Relaxed surfaces of Ba4V2O8Te (C2/m)

Miller indices refer to the conventional cell with roughly a = 10.2 Å, b = 5.7 Å, c = 21.6 Å, beta = 97.3°. A slab's termination, or an adsorbate's site, needn't be the most stable one. Unless it was free, the lattice is the bulk crystal's, which may come from another functional.

A (001) slab (8 Ba, 16 O, 2 Te and 4 V atoms), relaxed in r2SCAN:
30
Lattice="5.733 0 0 -2.8665 5.0999 0 0 0 34.4797" pbc="T T F"
Te 2.866 4.821 7.887
Ba 0 3.052 8.79
Ba 2.866 4.923 11.171
O 1.471 2.35 11.32
O 4.262 2.35 11.32
O 0 5.057 11.716
V 2.866 1.643 12.021
O 0 0.281 13.66
O 2.866 2.029 13.694
Ba 0 3.144 13.66
V 0 0.01 15.332
O -1.456 4.262 15.805
O 1.456 4.262 15.805
O 0 1.591 16.009
Ba 2.866 1.69 16.376
Ba 0 3.41 18.104
O 2.866 3.509 18.471
O 1.411 0.837 18.675
O 4.322 0.837 18.675
V 2.866 5.09 19.148
Ba 2.866 1.956 20.82
O 0 3.071 20.786
O 2.866 4.819 20.82
V 0 3.457 22.458
O 2.866 0.043 22.763
O -1.396 2.75 23.16
O 1.396 2.75 23.16
Ba 0 0.177 23.308
Ba 2.866 2.048 25.69
Te 0 0.279 26.592
